Relaxed structures: Fd-3m C(110) on Pnma GdAlO3(100)

4 cells of C(110) on 1 of GdAlO3(100), with [1-10] along [001]; the film is strained by +4.0% and +3.6% in the plane and −0.5% along its normal. The learned potential PET-MAD placed the film on the substrate, for up to three pairs of terminations. DFT then relaxed up to 6 Å on each side of the interface, with the rest of the substrate held and the rest of the film rigid, and the same atoms of each slab alone.

The interface (Al14C88Gd14H8O42), relaxed in r2SCAN+rVV10:
166
Lattice="5.2143 0 0 0 7.4027 0 0 0 46.08" pbc="T T F"
O 3.56 0.119 6.899
O 3.559 3.584 6.896
O 0.436 1.851 7.63
Gd 2.772 5.554 7.579
Al 5.09 0.094 7.897
Al 5.089 3.608 7.895
O 4.982 5.552 7.852
Gd 2.644 1.854 7.956
O 1.509 3.995 8.839
O 1.51 7.107 8.84
O 4.163 0.312 9.443
O 4.161 3.387 9.44
Gd 0.113 5.552 10.177
O 2.172 1.851 10.337
Al 2.604 0.015 10.432
Al 2.604 3.687 10.432
O 3.027 5.552 10.513
Gd 5.171 1.851 10.737
O 1.098 4.015 11.55
O 1.098 7.088 11.55
O 3.677 0.315 12.003
O 3.678 3.385 12.001
Gd 2.558 5.552 12.868
O 0.397 1.851 13.002
Al 0 0 13.083
Al 0 3.701 13.083
O 4.817 5.552 13.165
Gd 2.657 1.851 13.299
O 1.489 4.001 14.213
O 1.489 7.103 14.213
O 4.096 0.3 14.592
O 4.096 3.401 14.592
Gd 0.05 5.552 15.507
O 2.21 1.851 15.641
Al 2.607 0 15.722
Al 2.607 3.701 15.722
O 3.004 5.552 15.804
Gd 5.165 1.851 15.938
O 1.118 4.001 16.852
O 1.118 7.103 16.852
O 3.725 0.3 17.232
O 3.725 3.401 17.232
Gd 2.558 5.552 18.146
O 0.397 1.851 18.28
Al 0 0 18.361
Al 0 3.701 18.361
O 4.817 5.552 18.443
Gd 2.657 1.851 18.577
O 1.486 3.985 19.488
O 1.487 7.121 19.484
O 4.101 0.298 19.873
O 4.101 3.404 19.869
Gd 0.051 5.544 20.849
O 2.263 1.851 20.931
Al 2.617 3.728 20.97
O 2.982 5.557 21.019
Al 2.611 7.381 20.968
Gd 5.174 1.849 21.19
O 1.155 3.904 22.128
O 1.137 7.187 22.115
O 3.711 0.227 22.533
O 3.727 3.493 22.514
Gd 2.61 5.571 23.436
O 0.191 1.851 23.512
Gd 2.487 1.875 23.544
O 4.922 5.542 23.496
Al 5.197 3.738 23.645
Al 5.196 7.366 23.647
O 1.615 0.039 24.61
O 1.59 3.894 24.652
C 4.334 3.162 25.841
C 4.341 6.858 25.848
C 3.033 2.363 25.895
C 1.709 3.229 25.903
C 3.045 6.056 25.908
C 1.72 6.881 25.901
C 0.369 2.474 26.097
C 0.377 6.157 26.109
C 1.731 0.501 27.093
C 4.335 0.499 27.074
C 0.416 1.379 27.083
C 3.024 1.403 27.068
C 1.736 4.206 27.112
C 4.334 4.198 27.082
C 0.415 5.076 27.1
C 3.035 5.104 27.079
C 4.328 3.26 28.347
C 4.329 6.967 28.346
C 3.033 2.325 28.355
C 0.419 2.354 28.377
C 1.732 3.264 28.359
C 3.034 6.034 28.36
C 0.417 6.053 28.379
C 1.728 6.967 28.354
C 1.725 0.484 29.611
C 4.332 0.484 29.611
C 0.421 1.413 29.611
C 3.028 1.413 29.611
C 1.725 4.186 29.611
C 4.332 4.186 29.611
C 0.421 5.114 29.611
C 3.028 5.114 29.611
C 0.421 2.335 30.862
C 3.028 2.335 30.862
C 1.725 3.264 30.863
C 4.332 3.264 30.863
C 0.421 6.036 30.862
C 3.028 6.036 30.862
C 1.725 6.965 30.863
C 4.332 6.965 30.863
C 1.725 0.484 32.114
C 4.332 0.484 32.114
C 0.421 1.413 32.114
C 3.028 1.413 32.114
C 1.725 4.186 32.114
C 4.332 4.186 32.114
C 0.421 5.114 32.114
C 3.028 5.114 32.114
C 0.421 2.335 33.365
C 3.028 2.335 33.365
C 1.725 3.264 33.365
C 4.332 3.264 33.365
C 0.421 6.036 33.365
C 3.028 6.036 33.365
C 1.725 6.965 33.365
C 4.332 6.965 33.365
C 1.725 0.484 34.616
C 4.332 0.484 34.616
C 0.421 1.413 34.617
C 3.028 1.413 34.617
C 1.725 4.186 34.616
C 4.332 4.186 34.616
C 0.421 5.114 34.617
C 3.028 5.114 34.617
C 0.421 2.334 35.865
C 3.028 2.334 35.865
C 1.725 3.264 35.865
C 4.332 3.264 35.865
C 0.421 6.036 35.865
C 3.028 6.036 35.865
C 1.725 6.966 35.865
C 4.332 6.966 35.865
C 1.725 0.49 37.118
C 4.332 0.49 37.118
C 0.421 1.407 37.118
C 3.028 1.407 37.118
C 1.725 4.192 37.118
C 4.332 4.192 37.118
C 0.421 5.108 37.118
C 3.028 5.108 37.118
C 0.421 2.366 38.328
C 3.028 2.366 38.328
C 1.724 3.233 38.328
C 4.332 3.233 38.328
C 0.421 6.067 38.328
C 3.028 6.067 38.328
C 1.724 6.935 38.328
C 4.332 6.935 38.328
H 1.726 0.114 39.254
H 4.333 0.114 39.254
H 0.421 1.785 39.255
H 3.029 1.785 39.255
H 1.726 3.815 39.254
H 4.333 3.815 39.254
H 0.421 5.487 39.255
H 3.029 5.487 39.255

The strained slab of Fd-3m C(110) alone (C88H8), relaxed in r2SCAN+rVV10:
96
Lattice="5.2143 0 0 0 7.4027 0 0 0 26.88" pbc="T T F"
C 0.436 2.483 6.843
C 3.044 2.485 6.846
C 1.74 3.152 6.845
C 4.347 3.154 6.845
C 0.437 6.184 6.838
C 3.047 6.185 6.837
C 1.741 6.853 6.837
C 4.349 6.854 6.836
C 4.346 0.544 7.85
C 1.743 0.542 7.852
C 0.439 1.387 7.854
C 3.044 1.391 7.858
C 1.742 4.248 7.858
C 4.35 4.25 7.857
C 0.438 5.094 7.854
C 3.046 5.094 7.851
C 0.431 6.061 9.149
C 3.039 6.059 9.149
C 0.434 2.358 9.151
C 3.041 2.363 9.152
C 1.736 3.279 9.155
C 4.347 3.279 9.155
C 1.736 6.98 9.153
C 4.341 6.981 9.151
C 1.737 0.508 10.4
C 4.345 0.508 10.4
C 0.434 1.437 10.4
C 3.041 1.437 10.4
C 1.737 4.21 10.4
C 4.345 4.21 10.4
C 0.434 5.138 10.4
C 3.041 5.138 10.4
C 0.434 2.359 11.651
C 3.041 2.359 11.651
C 1.737 3.288 11.651
C 4.345 3.288 11.651
C 0.434 6.06 11.651
C 3.041 6.06 11.651
C 1.737 6.989 11.651
C 4.345 6.989 11.651
C 1.737 0.508 12.902
C 4.345 0.508 12.902
C 0.434 1.437 12.902
C 3.041 1.437 12.902
C 1.737 4.21 12.902
C 4.345 4.21 12.902
C 0.434 5.138 12.902
C 3.041 5.138 12.902
C 0.434 2.359 14.154
C 3.041 2.359 14.154
C 1.737 3.288 14.154
C 4.345 3.288 14.154
C 0.434 6.06 14.154
C 3.041 6.06 14.154
C 1.737 6.989 14.154
C 4.345 6.989 14.154
C 1.737 0.508 15.405
C 4.345 0.508 15.405
C 0.434 1.437 15.405
C 3.041 1.437 15.405
C 1.737 4.21 15.405
C 4.345 4.21 15.405
C 0.434 5.138 15.405
C 3.041 5.138 15.405
C 0.434 2.358 16.654
C 3.041 2.358 16.654
C 1.737 3.288 16.654
C 4.344 3.288 16.654
C 0.434 6.06 16.654
C 3.041 6.06 16.654
C 1.737 6.989 16.654
C 4.344 6.989 16.654
C 1.737 0.514 17.907
C 4.344 0.514 17.907
C 0.434 1.431 17.907
C 3.041 1.431 17.907
C 1.737 4.215 17.907
C 4.344 4.215 17.907
C 0.434 5.132 17.907
C 3.041 5.132 17.907
C 0.433 2.39 19.117
C 3.041 2.39 19.117
C 1.737 3.257 19.116
C 4.344 3.257 19.116
C 0.433 6.091 19.117
C 3.041 6.091 19.117
C 1.737 6.959 19.116
C 4.344 6.959 19.116
H 1.738 0.138 20.043
H 4.345 0.138 20.043
H 0.434 1.809 20.044
H 3.041 1.809 20.044
H 1.738 3.839 20.043
H 4.345 3.839 20.043
H 0.434 5.511 20.044
H 3.041 5.511 20.044
